Relaxed surfaces of Sr2BiSbO6 (R-3)

Miller indices refer to the conventional cell with roughly a = 6.0 Å, c = 14.3 Å. A slab's termination, or an adsorbate's site, needn't be the most stable one. Unless it was free, the lattice is the bulk crystal's, which may come from another functional.

A (10-14) slab (3 Bi, 18 O, 3 Sb and 6 Sr atoms), relaxed in r2SCAN with the first 12 atoms held:
30
Lattice="6.0049 0 0 0 8.3985 0 0 0 23.8558" pbc="T T F"
O 4.085 0.071 9.035
O 4.922 3.657 9.382
O 1.406 7.736 9.537
Sr 0 5.946 10.573
O 3.516 6.187 10.595
Bi 3.002 3.917 10.676
Sb 3.002 8.116 10.676
O 2.489 1.646 10.757
Sr 0 1.887 10.778
O 4.598 0.098 11.815
O 1.083 4.176 11.969
O 1.92 7.762 12.316
O 4.831 3.467 6.524
O 2.299 8.131 6.728
Bi 0.461 8.189 7.593
Sr 3.219 1.878 7.652
Sb 0.097 3.86 7.844
O 5.834 5.816 7.906
Sr 3.352 6.273 7.856
O 0.71 1.963 8.111
O 1.938 4.234 8.534
O 4.061 3.6 12.834
O 5.295 5.871 13.231
O 0.174 2.018 13.441
Sr 2.651 1.555 13.498
Sb 5.905 3.973 13.508
Sr 2.783 5.951 13.7
Bi 5.542 8.039 13.758
O 3.704 8.095 14.623
O 1.163 4.372 14.832
